Relaxed surfaces of Ti4GaC3 (P63/mmc)

Miller indices refer to the conventional cell with roughly a = 3.1 Å, c = 23.2 Å. A slab's termination, or an adsorbate's site, needn't be the most stable one. Unless it was free, the lattice is the bulk crystal's, which may come from another functional.

A (10-17) slab (30 C, 10 Ga and 40 Ti atoms), relaxed in r2SCAN with the first 27 atoms held:
80
Lattice="3.0804 0 0 1.5402 29.7617 0 0 0 24.913" pbc="T T F"
Ti 1.54 13.861 10.525
Ti 1.54 16.849 10.649
C 3.08 23.874 10.599
C 3.08 15.468 10.678
Ti 1.54 28.463 10.871
Ga 3.08 19.113 11.331
Ti 3.08 21.936 11.322
C 1.54 26.414 11.504
Ti 1.54 1.131 11.687
Ga 1.54 3.953 11.678
Ti 1.54 24.365 12.138
C 1.54 7.598 12.33
Ti 3.08 6.218 12.36
C 3.08 28.954 12.41
Ti 3.08 9.206 12.484
C 1.54 10.696 12.543
Ti 3.08 12.187 12.602
Ti 3.08 15.175 12.726
C 1.54 22.2 12.677
C 1.54 13.795 12.756
Ti 3.08 26.789 12.949
Ga 1.54 17.439 13.409
Ti 1.54 20.262 13.399
C 3.08 24.74 13.582
Ga 3.08 2.279 13.755
Ti 1.54 29.219 13.764
Ti 3.08 22.692 14.215
C 1.54 29.463 7.494
Ti 1.54 4.413 7.608
Ga 1.54 7.149 7.62
C 1.54 10.951 8.147
Ti 1.54 27.631 8.125
Ti 3.08 9.614 8.194
C 1.54 2.677 8.32
C 1.54 14.025 8.342
Ti 3.08 12.535 8.393
C 1.54 17.099 8.524
Ti 1.54 0.356 8.605
Ti 3.08 15.473 8.566
Ti 3.08 18.414 8.627
C 1.54 25.498 8.643
Ti 1.54 23.674 9.248
Ga 1.54 20.621 9.341
C 3.08 28.043 9.41
Ti 3.08 2.789 9.576
Ga 3.08 5.651 9.586
Ti 3.08 25.995 10.028
C 3.08 9.28 10.24
C 3.08 0.875 10.347
Ti 1.54 7.901 10.296
Ti 1.54 10.874 10.409
C 3.08 12.362 10.453
Ti 1.54 4.551 14.429
C 3.08 5.963 14.422
Ti 1.54 7.535 14.52
C 1.54 27.28 14.527
C 3.08 9.042 14.623
Ti 1.54 10.524 14.673
C 3.08 12.122 14.844
Ti 1.54 13.498 14.792
C 3.08 20.572 14.815
Ti 1.54 25.166 15.011
Ga 3.08 15.771 15.494
Ti 3.08 18.566 15.492
Ga 1.54 0.759 15.76
C 1.54 23.118 15.791
Ti 3.08 27.501 15.844
Ti 1.54 20.926 16.185
Ti 3.08 2.987 16.452
Ti 3.08 5.935 16.516
C 3.08 25.616 16.465
C 1.54 4.305 16.552
C 1.54 7.383 16.735
Ti 3.08 8.867 16.68
C 1.54 18.887 16.775
C 1.54 10.458 16.932
Ti 3.08 11.796 16.889
Ti 3.08 23.731 16.965
Ga 1.54 14.331 17.446
Ti 1.54 17.078 17.452

A (10-16) slab (30 C, 10 Ga and 40 Ti atoms), relaxed in r2SCAN with the first 32 atoms held:
80
Lattice="3.0804 0 0 0 28.1646 0 0 0 25.3257" pbc="T T F"
C 0 26.217 10.626
Ti 1.54 21.62 10.693
Ti 0 24.097 11.323
C 1.54 19.5 11.391
Ga 1.54 1.23 11.74
Ti 0 12.498 11.958
Ti 1.54 26.58 11.958
C 1.54 4.912 12.122
C 1.54 8.018 12.106
Ti 0 9.509 12.055
C 1.54 11.124 12.089
C 0 22.1 12.106
Ti 0 6.527 12.157
Ti 0 3.538 12.254
Ti 1.54 17.621 12.254
Ga 1.54 14.807 12.472
C 1.54 24.701 12.821
Ti 0 20.104 12.888
Ti 1.54 22.581 13.518
C 0 17.984 13.586
Ga 0 27.878 13.935
Ti 1.54 10.982 14.153
Ti 0 25.064 14.153
C 0 3.396 14.317
C 0 6.502 14.301
Ti 1.54 7.993 14.25
C 0 9.608 14.284
C 1.54 20.584 14.301
Ti 1.54 2.022 14.449
Ti 1.54 5.011 14.352
Ti 0 16.105 14.449
Ga 0 13.29 14.667
Ga 1.54 4.127 7.459
C 1.54 14.098 7.641
Ti 0 15.417 7.644
Ti 1.54 1.402 7.652
C 1.54 7.949 7.712
C 1.54 11.022 7.683
Ti 0 9.546 7.844
Ti 0 12.479 7.795
Ti 0 6.618 7.851
C 0 24.943 7.882
Ti 1.54 20.379 7.955
Ga 1.54 17.668 8.127
C 1.54 27.897 8.506
Ti 0 23.174 8.595
Ti 1.54 25.646 8.954
C 0 20.997 9.067
Ga 0 2.778 9.528
Ti 1.54 14.008 9.781
Ti 0 28.098 9.751
C 0 6.435 9.917
C 0 9.52 9.909
Ti 1.54 11.027 9.902
C 0 12.604 9.884
C 1.54 23.611 9.899
Ti 1.54 8.039 9.969
Ti 1.54 5.066 10.073
Ti 0 19.11 10.062
Ga 0 16.321 10.275
C 0 23.195 15.042
Ti 1.54 18.6 15.064
Ti 0 21.149 15.679
C 1.54 16.53 15.814
Ga 1.54 26.51 16.047
Ti 1.54 23.542 16.333
Ti 0 3.547 16.426
Ti 0 6.489 16.376
Ti 0 9.415 16.354
C 1.54 5.005 16.539
C 1.54 8.077 16.498
Ti 0 0.606 16.577
C 1.54 1.928 16.584
C 0 19.188 16.644
Ga 1.54 11.857 16.699
Ti 1.54 14.624 16.897
Ti 0 17.054 17.132
C 1.54 21.719 17.1
Ti 1.54 19.909 17.757
C 0 15.291 17.892
